Relaxed structures from a DFT study of these cases:
- Br in place of one W atom 3.1 Å below the Si-terminated tetragonal WSi2(112) surface
- Br in place of one W atom 5.1 Å below the Si-terminated tetragonal WSi2(112) surface

They can include metastable forms, forms that only their symmetry keeps from distorting, and reference structures, such as a clean host or a free molecule. Many lattices were held, and may come from another functional. Learned potentials proposed many of the starting structures, and made any amorphous part.

A slab (1 Br, 48 Si and 19 W atoms), relaxed in rev-vdW-DF2 with the first 20 atoms held:
68
Lattice="9.1245 0 0 -4.5622 9.0855 0 0 0 24" pbc="T T F"
Si 2.281 3.577 5.5
Si 6.843 3.577 5.5
Si -2.281 8.12 5.5
Si 2.281 8.12 5.5
Si 0 2.423 6.17
Si 4.562 2.423 6.17
Si 0 6.966 6.17
Si 4.562 6.966 6.17
W 2.281 1.302 6.821
W 6.843 1.302 6.821
W -2.281 5.844 6.821
W 2.281 5.844 6.821
Si 0 0.18 7.473
Si 4.562 0.18 7.473
Si 0 4.723 7.473
Si 4.562 4.723 7.473
Si 2.281 3.569 8.143
Si 6.843 3.569 8.143
Si -2.281 8.111 8.143
Si 2.281 8.111 8.143
W -0.004 2.436 8.816
W 4.566 2.437 8.817
W -0.003 6.982 8.811
W 4.565 6.983 8.809
Si 2.281 1.301 9.419
Si 6.842 1.296 9.42
Si -2.281 5.845 9.418
Si 2.28 5.847 9.441
Si 0.002 0.154 10.116
Si 4.56 0.153 10.111
Si 0.008 4.701 10.107
Si 4.559 4.7 10.107
W 2.286 3.56 10.76
W 6.845 3.566 10.778
W -2.282 8.117 10.779
W 2.281 8.107 10.772
Si 0.006 2.431 11.441
Si -0.002 6.976 11.447
Si 4.552 6.976 11.436
Si 4.557 2.433 11.454
Si 2.284 1.312 12.113
Si 6.848 1.287 12.105
Si -2.281 5.853 12.102
Si 2.278 5.837 12.171
W 4.587 0.152 12.75
W -0.016 4.698 12.71
W 4.577 4.709 12.719
W -0.017 0.143 12.761
Si 2.29 3.634 13.349
Si 6.835 3.554 13.352
Si -2.298 8.097 13.369
Si 2.247 8.088 13.35
Si 0.029 2.492 14.122
Si 4.594 2.439 14.189
Si 0.026 6.928 14.223
Si 4.563 6.923 14.17
W 2.31 1.291 14.648
W 6.867 1.277 14.666
W -2.294 5.781 14.663
Si 4.558 4.699 15.338
Si 4.647 0.2 15.394
Si 0.111 0.407 15.405
Si 0.207 4.834 15.364
Si 2.938 7.932 15.702
Si 7.063 3.493 15.815
Si 2.388 3.57 15.808
Si -1.973 8.019 15.822
Br 2.469 7.188 17.795

A slab (1 Br, 48 Si and 19 W atoms), relaxed in rev-vdW-DF2 with the first 20 atoms held:
68
Lattice="9.1245 0 0 -4.5622 9.0855 0 0 0 24" pbc="T T F"
Si 2.281 3.577 5.5
Si 6.843 3.577 5.5
Si -2.281 8.12 5.5
Si 2.281 8.12 5.5
Si 0 2.423 6.17
Si 4.562 2.423 6.17
Si 0 6.966 6.17
Si 4.562 6.966 6.17
W 2.281 1.302 6.821
W 6.843 1.302 6.821
W -2.281 5.844 6.821
W 2.281 5.844 6.821
Si 0 0.18 7.473
Si 4.562 0.18 7.473
Si 0 4.723 7.473
Si 4.562 4.723 7.473
Si 2.281 3.569 8.143
Si 6.843 3.569 8.143
Si -2.281 8.111 8.143
Si 2.281 8.111 8.143
W 0.003 2.427 8.789
W 4.561 2.44 8.84
W 0.001 6.982 8.818
W 4.561 6.984 8.808
Si 2.282 1.298 9.421
Si 6.847 1.291 9.42
Si -2.28 5.842 9.404
Si 2.282 5.841 9.422
Si 0.005 0.147 10.103
Si 4.567 0.138 10.129
Si 4.559 4.718 10.115
Si 0 4.698 10.203
W 6.839 3.558 10.747
W 2.283 3.567 10.777
W -2.279 8.114 10.776
W 2.287 8.111 10.779
Si 0.017 2.403 11.338
Si 4.566 2.414 11.452
Si 0.011 6.985 11.46
Si 4.546 7.004 11.468
Si -2.308 5.858 12.038
Si 2.26 1.31 12.136
Si 6.902 1.288 12.114
Si 2.2 5.801 12.133
W 0.017 0.166 12.749
W 4.59 4.7 12.725
W 4.578 0.151 12.758
Si 6.615 3.41 13.363
Si 2.425 3.564 13.358
Si -2.241 8.09 13.389
Si 2.281 8.087 13.383
Br -0.3 4.385 13.481
Si 4.608 6.949 14.132
Si 4.537 2.433 14.281
Si 0.045 7.16 14.456
W -2.233 5.783 14.644
W 6.872 1.249 14.715
W 2.281 1.274 14.694
W 2.341 5.808 14.706
Si -0.002 2.337 15.077
Si 0.026 0.001 15.355
Si 4.561 0.212 15.446
Si 4.576 4.805 15.378
Si 0.07 4.871 15.88
Si 6.438 3.419 16.042
Si 2.204 3.498 15.951
Si -2.338 7.971 16.004
Si 2.307 8.015 15.964

A slab (1 Br, 48 Si and 19 W atoms), relaxed in rev-vdW-DF2 with the first 20 atoms held:
68
Lattice="9.1245 0 0 -4.5622 9.0855 0 0 0 24" pbc="T T F"
Si 2.281 3.577 5.5
Si 6.843 3.577 5.5
Si -2.281 8.12 5.5
Si 2.281 8.12 5.5
Si 0 2.423 6.17
Si 4.562 2.423 6.17
Si 0 6.966 6.17
Si 4.562 6.966 6.17
W 2.281 1.302 6.821
W 6.843 1.302 6.821
W -2.281 5.844 6.821
W 2.281 5.844 6.821
Si 0 0.18 7.473
Si 4.562 0.18 7.473
Si 0 4.723 7.473
Si 4.562 4.723 7.473
Si 2.281 3.569 8.143
Si 6.843 3.569 8.143
Si -2.281 8.111 8.143
Si 2.281 8.111 8.143
W 0.003 2.434 8.8
W 4.561 2.447 8.838
W -0.001 6.98 8.812
W 4.56 6.98 8.809
Si 2.273 1.297 9.421
Si 6.852 1.297 9.413
Si -2.284 5.837 9.41
Si 2.279 5.833 9.409
Si 4.567 0.148 10.11
Si 0.005 0.163 10.111
Si 4.563 4.714 10.137
Si -0.004 4.703 10.193
W 2.266 3.568 10.787
W 6.851 3.566 10.774
W -2.274 8.102 10.759
W 2.286 8.097 10.756
Si -0.021 2.47 11.432
Si 0.002 6.973 11.428
Si 4.583 6.964 11.44
Si 4.544 2.48 11.473
Si 2.291 1.306 12.101
Si 6.838 1.307 12.08
Si -2.226 5.778 12.108
Si 2.301 5.815 12.098
W 0 0.169 12.707
W 4.564 0.162 12.701
W 4.583 4.733 12.781
Si 1.717 3.698 13.283
Si -2.28 8.057 13.328
Si 2.288 8.085 13.329
Si 6.938 3.639 13.386
Si 0.003 6.963 14.04
Si 4.596 2.408 14.074
Si 4.576 7.008 14.139
Si -0.003 2.286 14.206
W 2.303 1.175 14.645
W 6.844 1.27 14.638
W 2.276 5.813 14.637
W -2.266 5.816 14.685
Si 0.002 0.123 15.344
Si 4.599 0.074 15.275
Si 2.743 3.402 15.501
Si 4.517 4.974 15.499
Si -2.173 8.054 15.876
Si 2.277 8.079 15.87
Si 6.533 3.354 15.983
Br 0.157 4.928 16.18
Si 6.035 5.2 17.279

A slab (1 Br, 48 Si and 19 W atoms), relaxed in rev-vdW-DF2 with the first 20 atoms held:
68
Lattice="9.1245 0 0 -4.5622 9.0855 0 0 0 24" pbc="T T F"
Si 2.281 3.577 5.5
Si 6.843 3.577 5.5
Si -2.281 8.12 5.5
Si 2.281 8.12 5.5
Si 0 2.423 6.17
Si 4.562 2.423 6.17
Si 0 6.966 6.17
Si 4.562 6.966 6.17
W 2.281 1.302 6.821
W 6.843 1.302 6.821
W -2.281 5.844 6.821
W 2.281 5.844 6.821
Si 0 0.18 7.473
Si 4.562 0.18 7.473
Si 0 4.723 7.473
Si 4.562 4.723 7.473
Si 2.281 3.569 8.143
Si 6.843 3.569 8.143
Si -2.281 8.111 8.143
Si 2.281 8.111 8.143
W 0.021 2.44 8.841
W 4.586 2.446 8.839
W -0.026 6.976 8.819
W 4.567 6.993 8.849
Si 2.187 5.658 9.287
Si 2.344 1.299 9.425
Si 6.863 1.301 9.43
Si -2.271 5.842 9.453
Si 0.136 0.252 10.146
Si 0.004 4.706 10.14
Si 4.606 4.699 10.147
Si 4.684 0.119 10.15
W 2.323 3.568 10.774
W 6.879 3.56 10.791
Br 2.748 7.468 10.788
W -2.264 8.11 10.795
Si 4.607 2.43 11.496
Si 0.04 2.461 11.513
Si -0.043 7.023 11.495
Si 4.888 6.977 11.83
Si 2.345 1.288 12.123
Si 6.897 1.252 12.145
Si -2.152 5.778 12.16
Si 2.356 5.601 12.296
W 4.624 0.144 12.764
W 0.062 0.203 12.816
W 0.071 4.709 12.762
W 4.646 4.666 12.79
Si 6.905 3.521 13.412
Si -2.205 8.09 13.441
Si 2.357 3.485 13.487
Si 2.326 8.165 13.532
Si 0.064 2.477 14.328
Si 4.634 2.464 14.325
Si 0.053 7.019 14.374
Si 4.63 7.038 14.49
W 2.342 1.247 14.7
W -2.221 5.805 14.725
W 2.342 5.821 14.731
W 6.905 1.306 14.754
Si 4.623 0.182 15.409
Si 0.088 4.712 15.414
Si 4.626 4.699 15.428
Si 0.056 0.202 15.451
Si 2.42 3.487 16.039
Si 6.981 3.507 15.967
Si -2.225 8.031 16.01
Si 2.281 8.048 16.038

A slab (1 Br, 48 Si and 19 W atoms), relaxed in rev-vdW-DF2 with the first 20 atoms held:
68
Lattice="9.1245 0 0 -4.5622 9.0855 0 0 0 24" pbc="T T F"
Si 2.281 3.577 5.5
Si 6.843 3.577 5.5
Si -2.281 8.12 5.5
Si 2.281 8.12 5.5
Si 0 2.423 6.17
Si 4.562 2.423 6.17
Si 0 6.966 6.17
Si 4.562 6.966 6.17
W 2.281 1.302 6.821
W 6.843 1.302 6.821
W -2.281 5.844 6.821
W 2.281 5.844 6.821
Si 0 0.18 7.473
Si 4.562 0.18 7.473
Si 0 4.723 7.473
Si 4.562 4.723 7.473
Si 2.281 3.569 8.143
Si 6.843 3.569 8.143
Si -2.281 8.111 8.143
Si 2.281 8.111 8.143
W 0.003 2.441 8.829
W 4.56 2.443 8.829
W -0.036 6.981 8.788
W 4.597 6.984 8.788
Si 2.277 5.708 9.293
Si 2.282 1.293 9.426
Si 6.843 1.289 9.437
Si -2.282 5.836 9.435
Si -0.037 0.16 10.135
Si 4.608 0.155 10.138
Si 0.003 4.727 10.13
Si 4.56 4.727 10.131
W 2.283 3.567 10.774
W 6.843 3.567 10.78
W -2.281 8.126 10.775
Br 2.296 7.439 11.026
Si 0.005 2.446 11.487
Si 4.561 2.446 11.487
Si -0.161 7.002 11.532
Si 4.736 6.998 11.543
Si 2.282 1.288 12.109
Si 6.846 1.263 12.127
Si -2.275 5.804 12.148
Si 2.283 5.55 12.319
W 0.016 0.183 12.788
W 4.552 0.183 12.786
W -0.013 4.698 12.765
W 4.58 4.697 12.772
Si 6.847 3.528 13.384
Si -2.278 8.091 13.4
Si 2.287 3.46 13.482
Si 2.28 8.167 13.587
Si -0.009 2.471 14.311
Si 4.565 2.47 14.312
Si 0.001 7.02 14.331
Si 4.559 7.019 14.325
W 2.285 1.247 14.698
W 6.849 1.318 14.735
W -2.278 5.811 14.707
W 2.283 5.812 14.733
Si -0.021 0.172 15.42
Si 4.567 0.172 15.417
Si -0.015 4.718 15.402
Si 4.534 4.721 15.408
Si 6.699 3.505 15.936
Si -2.356 8.017 15.934
Si 2.136 3.474 16.016
Si 2.213 8.048 16.08

A slab (1 Br, 48 Si and 19 W atoms), relaxed in rev-vdW-DF2 with the first 20 atoms held:
68
Lattice="9.1245 0 0 -4.5622 9.0855 0 0 0 24" pbc="T T F"
Si 2.281 3.577 5.5
Si 6.843 3.577 5.5
Si -2.281 8.12 5.5
Si 2.281 8.12 5.5
Si 0 2.423 6.17
Si 4.562 2.423 6.17
Si 0 6.966 6.17
Si 4.562 6.966 6.17
W 2.281 1.302 6.821
W 6.843 1.302 6.821
W -2.281 5.844 6.821
W 2.281 5.844 6.821
Si 0 0.18 7.473
Si 4.562 0.18 7.473
Si 0 4.723 7.473
Si 4.562 4.723 7.473
Si 2.281 3.569 8.143
Si 6.843 3.569 8.143
Si -2.281 8.111 8.143
Si 2.281 8.111 8.143
W -0.003 2.434 8.816
W 4.564 2.433 8.814
W 0.001 6.974 8.815
W 4.563 6.975 8.816
Si 2.28 1.292 9.411
Si 6.844 1.29 9.423
Si -2.282 5.834 9.413
Si 2.282 5.872 9.382
Si -0.046 0.134 10.092
Si 4.606 0.13 10.09
Si 0.022 4.69 10.1
Si 4.542 4.69 10.112
W 2.287 3.588 10.765
W 6.836 3.562 10.778
W -2.28 8.113 10.751
Si 0 2.432 11.441
Si 4.562 2.419 11.434
Si -0.159 6.941 11.394
Si 4.717 6.949 11.383
Br 2.27 8.058 11.906
Si 2.279 1.259 12.054
Si -2.277 5.819 12.107
Si 6.846 1.489 12.264
Si 2.277 5.662 12.322
W -0.015 0.136 12.719
W 4.573 0.145 12.727
W 0.008 4.704 12.724
W 4.558 4.714 12.751
Si 2.292 3.456 13.396
Si 6.844 3.61 13.435
Si -2.291 8.072 13.377
Si 4.49 6.972 14.148
Si -0.012 2.474 14.289
Si 4.562 2.462 14.253
Si 0.03 6.951 14.266
W 2.28 1.223 14.608
W -2.294 5.828 14.637
W 6.865 1.289 14.719
W 2.26 5.618 14.812
Si 2.236 7.962 15.254
Si 0.014 0.173 15.401
Si 4.615 0.244 15.386
Si -0.079 4.689 15.396
Si 4.588 4.736 15.507
Si 2.075 3.364 15.929
Si 6.673 3.452 15.975
Si -1.885 8.025 15.967
Si 5.153 6.986 16.675
